Relaxed structures: R3m InSe(0001) on Fm-3m PbS(100)

6 cells of InSe(0001) on 5 of PbS(100), with [1-210] along [011]; the film is strained by +4.5% and +0.6% in the plane and −1.6% along its normal. The learned potential PET-MAD placed the film on the substrate, for up to three pairs of terminations. DFT then relaxed up to 6 Å on each side of the interface, with the rest of the substrate held and the rest of the film rigid, and the same atoms of each slab alone.

The interface (36 In, 40 Pb, 40 S and 36 Se atoms), relaxed in r2SCAN+rVV10:
152
Lattice="4.2033 0 0 0 21.0166 0 0 0 60.48" pbc="T T F"
S 0.006 0.008 7.315
Pb 2.106 2.104 7.269
S 0.006 4.211 7.315
Pb 2.106 6.307 7.269
S 0.006 8.414 7.315
Pb 2.106 10.511 7.269
S 0.006 12.618 7.315
Pb 2.106 14.714 7.269
S 0.006 16.821 7.315
Pb 2.106 18.917 7.269
S 2.107 2.099 10.046
S 2.107 6.302 10.046
S 2.107 10.505 10.046
S 2.107 14.709 10.046
S 2.107 18.912 10.046
Pb 0.003 4.201 10.09
Pb 0.003 8.404 10.09
Pb 0.003 12.607 10.09
Pb 0.003 16.811 10.09
Pb 0.003 21.014 10.09
S 0 0 13.199
Pb 2.102 2.102 13.199
S 0 4.203 13.199
Pb 2.102 6.305 13.199
S 0 8.407 13.199
Pb 2.102 10.508 13.199
S 0 12.61 13.199
Pb 2.102 14.712 13.199
S 0 16.813 13.199
Pb 2.102 18.915 13.199
Pb 0 0 16.171
S 2.102 2.102 16.171
Pb 0 4.203 16.171
S 2.102 6.305 16.171
Pb 0 8.407 16.171
S 2.102 10.508 16.171
Pb 0 12.61 16.171
S 2.102 14.712 16.171
Pb 0 16.813 16.171
S 2.102 18.915 16.171
S 0 0 19.143
Pb 2.102 2.102 19.143
S 0 4.203 19.143
Pb 2.102 6.305 19.143
S 0 8.407 19.143
Pb 2.102 10.508 19.143
S 0 12.61 19.143
Pb 2.102 14.712 19.143
S 0 16.813 19.143
Pb 2.102 18.915 19.143
Pb 0 0 22.116
S 2.102 2.102 22.116
Pb 0 4.203 22.116
S 2.102 6.305 22.116
Pb 0 8.407 22.116
S 2.102 10.508 22.116
Pb 0 12.61 22.116
S 2.102 14.712 22.116
Pb 0 16.813 22.116
S 2.102 18.915 22.116
Pb 2.099 2.095 25.224
Pb 2.096 6.301 25.174
S 4.203 8.417 25.234
Pb 2.098 10.511 25.217
Pb 2.098 14.704 25.197
S 0.001 16.811 25.172
Pb 2.099 18.912 25.191
S 0 4.195 25.259
S 4.203 12.612 25.294
S 0 21.014 25.293
S 2.102 6.314 27.918
S 2.112 2.109 28.007
Pb 4.187 4.194 28.043
Pb 4.184 8.395 28.022
S 2.111 10.511 28.007
S 2.107 14.729 27.986
Pb 4.191 16.8 27.979
S 2.107 18.902 27.973
Pb 4.184 12.601 28.076
Pb 4.186 20.995 28.068
Se 2.257 13.175 31.349
Se 0.15 2.705 31.362
Se 2.264 6.189 31.399
Se 0.153 9.673 31.367
Se 0.154 16.704 31.387
Se 2.257 20.24 31.371
In 0.154 0.351 32.6
In 2.255 3.82 32.593
In 0.16 7.315 32.613
In 2.256 10.812 32.572
In 0.154 14.311 32.575
In 2.257 17.871 32.576
In 0.155 0.329 35.388
In 2.256 3.824 35.381
In 0.156 7.33 35.392
In 2.256 10.826 35.371
In 0.155 14.332 35.378
In 2.256 17.841 35.376
Se 0.155 2.691 36.586
Se 2.257 6.194 36.586
Se 0.155 9.696 36.586
Se 2.257 13.199 36.586
Se 0.155 16.702 36.586
Se 2.257 20.205 36.586
Se 2.257 1.537 39.661
Se 0.155 5.04 39.661
Se 2.257 8.542 39.661
Se 0.155 12.045 39.661
Se 2.257 15.548 39.661
Se 0.155 19.051 39.661
In 0.155 2.674 40.874
In 2.256 6.176 40.874
In 0.155 9.679 40.874
In 2.256 13.182 40.874
In 0.155 16.685 40.874
In 2.256 20.188 40.874
In 0.156 2.66 43.669
In 2.258 6.163 43.669
In 0.156 9.666 43.669
In 2.258 13.169 43.669
In 0.156 16.671 43.669
In 2.258 20.174 43.669
Se 2.257 1.523 44.882
Se 0.155 5.026 44.882
Se 2.257 8.529 44.882
Se 0.155 12.032 44.882
Se 2.257 15.534 44.882
Se 0.155 19.037 44.882
Se 0.155 0.369 47.957
Se 2.257 3.872 47.957
Se 0.155 7.375 47.957
Se 2.257 10.877 47.957
Se 0.155 14.38 47.957
Se 2.257 17.883 47.957
In 2.256 1.506 49.17
In 0.155 5.009 49.17
In 2.256 8.512 49.17
In 0.155 12.015 49.17
In 2.256 15.517 49.17
In 0.155 19.02 49.17
In 2.268 1.505 51.972
In 0.166 5.008 51.972
In 2.268 8.511 51.972
In 0.166 12.013 51.972
In 2.268 15.516 51.972
In 0.166 19.019 51.972
Se 0.166 0.368 53.184
Se 2.268 3.871 53.184
Se 0.166 7.374 53.184
Se 2.268 10.877 53.184
Se 0.166 14.379 53.184
Se 2.268 17.882 53.184

The strained slab of R3m InSe(0001) alone (36 In and 36 Se atoms), relaxed in r2SCAN+rVV10:
72
Lattice="4.2033 0 0 0 21.0166 0 0 0 35.84" pbc="T T F"
Se 0.157 2.694 7.012
Se 2.26 6.196 7.012
Se 0.158 9.697 7.014
Se 2.262 13.203 7.012
Se 0.158 16.704 7.008
Se 2.259 20.206 7.013
In 0.158 0.327 8.227
In 2.26 3.829 8.227
In 0.159 7.331 8.227
In 2.26 10.835 8.227
In 0.161 14.338 8.226
In 2.26 17.84 8.228
In 0.149 0.331 11.024
In 2.251 3.833 11.024
In 0.148 7.336 11.026
In 2.251 10.838 11.025
In 0.149 14.341 11.024
In 2.249 17.844 11.025
Se 0.149 2.697 12.233
Se 2.25 6.2 12.233
Se 0.149 9.703 12.233
Se 2.25 13.206 12.233
Se 0.149 16.709 12.233
Se 2.25 20.211 12.233
Se 2.251 1.543 15.309
Se 0.149 5.046 15.309
Se 2.251 8.549 15.309
Se 0.149 12.052 15.309
Se 2.251 15.554 15.309
Se 0.149 19.057 15.309
In 0.148 2.68 16.521
In 2.25 6.183 16.521
In 0.148 9.686 16.521
In 2.25 13.189 16.521
In 0.148 16.691 16.521
In 2.25 20.194 16.521
In 0.15 2.667 19.317
In 2.251 6.17 19.317
In 0.15 9.672 19.317
In 2.251 13.175 19.317
In 0.15 16.678 19.317
In 2.251 20.181 19.317
Se 2.25 1.53 20.529
Se 0.149 5.033 20.529
Se 2.25 8.535 20.529
Se 0.149 12.038 20.529
Se 2.25 15.541 20.529
Se 0.149 19.044 20.529
Se 0.149 0.376 23.605
Se 2.251 3.879 23.605
Se 0.149 7.381 23.605
Se 2.251 10.884 23.605
Se 0.149 14.387 23.605
Se 2.251 17.89 23.605
In 2.25 1.513 24.817
In 0.148 5.016 24.817
In 2.25 8.518 24.817
In 0.148 12.021 24.817
In 2.25 15.524 24.817
In 0.148 19.027 24.817
In 2.261 1.512 27.619
In 0.16 5.014 27.619
In 2.261 8.517 27.619
In 0.16 12.02 27.619
In 2.261 15.523 27.619
In 0.16 19.026 27.619
Se 0.16 0.375 28.832
Se 2.261 3.878 28.832
Se 0.16 7.381 28.832
Se 2.261 10.883 28.832
Se 0.16 14.386 28.832
Se 2.261 17.889 28.832
